Relaxed point defects in ZnBeTe2 (I-42d)

Each is one defect in a periodic cell, named by the atoms that it adds and removes. Nearby atoms may have rearranged, and its site needn't be the most stable one. Unless it was free, the lattice is the bulk crystal's, which may come from another functional.

One interstitial H atom (Be12HTe24Zn12, charge +1), loosely relaxed in r2SCAN+rVV10:
49
Lattice="2.936 -8.8081 -5.818 2.936 8.8081 -5.818 8.8081 -2.936 5.818" pbc="T T T"
Zn 5.915 -2.947 -8.724
Be 8.92 -0.073 -8.681
Zn 5.504 3.257 -8.366
Te 4.441 -4.567 -7.277
Te 7.379 -1.325 -7.274
Te 4.389 1.271 -7.234
Be 5.997 -5.843 -5.908
Zn 3.001 -2.921 -5.838
Zn 8.848 -2.946 -5.819
Be 5.933 -0.006 -5.813
Be 11.751 -0.01 -5.816
Zn 2.937 2.948 -5.784
Zn 8.844 2.917 -5.793
Te 4.777 -7.503 -4.522
Te 7.228 -4.417 -4.368
Te 4.595 -1.465 -4.374
Te 10.452 -1.468 -4.366
Te 7.231 1.461 -4.364
Te 4.592 4.408 -4.37
Te 13.078 -4.427 -4.344
H 4.076 -6.358 -3.471
Zn 8.856 -5.885 -2.925
Be 5.911 -2.931 -2.946
Be 11.744 -2.948 -2.93
Zn 2.975 0.006 -2.93
Zn 8.845 -0.005 -2.905
Be 5.929 2.947 -2.937
Zn 8.844 5.86 -2.881
Te 10.297 -10.101 -1.453
Te 7.38 -7.479 -1.454
Te 10.305 -4.268 -1.462
Te 1.502 -1.595 -1.455
Te 7.375 -1.633 -1.471
Te 4.483 1.604 -1.498
Te 10.312 1.621 -1.46
Te 7.373 4.249 -1.452
Te 4.463 -4.219 -1.422
Be 2.955 -2.911 0.019
Be 8.839 -2.943 -0.016
Zn 5.93 -0.011 -0.013
Be 8.837 2.924 -0.01
Zn 11.667 5.824 -0.042
Te 10.111 -7.279 1.415
Te 7.505 -4.381 1.447
Te 7.53 1.459 1.446
Te 4.32 -1.484 1.454
Te 10.142 -1.479 1.457
Be 8.804 -5.832 2.904
Be 8.842 -0.004 2.899

One interstitial H atom (Be12HTe24Zn12, charge -1), loosely relaxed in r2SCAN+rVV10:
49
Lattice="2.936 -8.8081 -5.818 2.936 8.8081 -5.818 8.8081 -2.936 5.818" pbc="T T T"
Zn 5.913 -2.987 -8.765
Be 8.856 -0.084 -8.732
Te 4.381 -4.555 -7.35
Te 4.487 1.355 -7.355
Te 7.364 -1.376 -7.286
Zn 2.958 -2.956 -5.852
Be 5.88 -0.013 -5.873
Zn 2.984 2.874 -5.853
Zn 8.82 -3.007 -5.84
Be 5.137 -5.31 -5.164
Te 4.579 -7.532 -4.386
H 4.256 -4.592 -4.385
Te 13.081 -4.447 -4.386
Te 4.591 -1.486 -4.402
Te 10.45 -1.514 -4.4
Te 7.242 1.427 -4.414
Te 4.595 4.354 -4.39
Te 7.22 -4.399 -4.316
Zn 3.135 -5.744 -3.119
Zn 8.852 -5.888 -2.924
Be 5.933 -2.908 -2.892
Be 11.8 -2.936 -2.925
Zn 3.05 0.026 -2.908
Zn 8.846 -0.032 -2.935
Be 5.899 2.833 -2.936
Te 10.297 -10.154 -1.477
Te 7.364 -7.518 -1.493
Te 10.301 -4.234 -1.486
Te 1.522 -1.651 -1.512
Te 10.304 1.591 -1.468
Te 4.408 1.67 -1.461
Te 7.367 4.201 -1.485
Te 4.461 -4.235 -1.425
Te 7.386 -1.603 -1.44
Zn 5.858 0.039 -0.097
Zn 11.749 5.791 -0.064
Be 8.808 -8.838 -0.034
Zn 5.908 -5.894 -0.019
Be 2.954 -2.958 -0.003
Be 8.842 -2.943 -0.021
Be 8.821 2.891 -0.014
Te 10.08 -7.336 1.4
Te 7.517 -4.418 1.435
Te 4.306 -1.49 1.422
Te 10.165 -1.5 1.441
Te 7.497 1.43 1.429
Be 8.819 -5.891 2.888
Zn 5.885 -2.969 2.889
Be 8.821 -0.036 2.865

One interstitial H atom (Be12HTe24Zn12, atomic moments summing to 0.6 μB), loosely relaxed in r2SCAN+rVV10:
49
Lattice="2.936 -8.8081 -5.818 2.936 8.8081 -5.818 8.8081 -2.936 5.818" pbc="T T T"
Zn 5.898 -2.939 -8.7
Zn 5.652 3.151 -8.519
Te 7.372 -1.302 -7.275
Te 4.443 -4.574 -7.246
Te 4.386 1.311 -7.21
Be 6.002 -5.88 -5.891
Zn 2.976 -2.938 -5.804
Zn 8.83 -2.927 -5.802
Be 5.91 0.008 -5.811
Zn 2.943 2.96 -5.77
Te 4.901 -7.631 -4.642
Te 7.217 -4.412 -4.357
Te 4.596 -1.469 -4.36
Te 7.254 1.475 -4.382
Te 4.593 4.428 -4.351
Te 13.096 -4.397 -4.339
Te 10.453 -1.463 -4.35
H 3.661 -6.427 -3.736
Be 5.961 2.957 -2.951
Be 5.985 -8.867 -2.891
Zn 8.849 -5.865 -2.91
Be 5.901 -2.935 -2.908
Be 11.766 -2.927 -2.897
Zn 2.978 0.007 -2.908
Zn 8.836 0.003 -2.892
Te 7.381 -7.482 -1.459
Te 1.505 -1.65 -1.492
Te 4.519 1.63 -1.524
Te 10.311 -10.104 -1.411
Te 10.311 -4.255 -1.447
Te 4.442 -4.206 -1.412
Te 7.379 -1.624 -1.45
Te 10.296 1.63 -1.44
Te 7.374 4.261 -1.429
Be 8.817 -8.8 0.016
Zn 5.918 -5.857 -0.011
Be 2.977 -2.908 0.023
Be 8.847 -2.932 0.005
Zn 5.918 0.003 0
Be 8.837 2.941 0.019
Zn 11.751 5.814 -0.046
Te 10.075 -7.266 1.441
Te 7.513 -4.381 1.457
Te 4.353 -1.506 1.48
Te 10.143 -1.46 1.483
Te 7.528 1.466 1.467
Be 8.794 -5.849 2.896
Be 8.833 0.001 2.932
Zn 5.938 -2.95 2.953
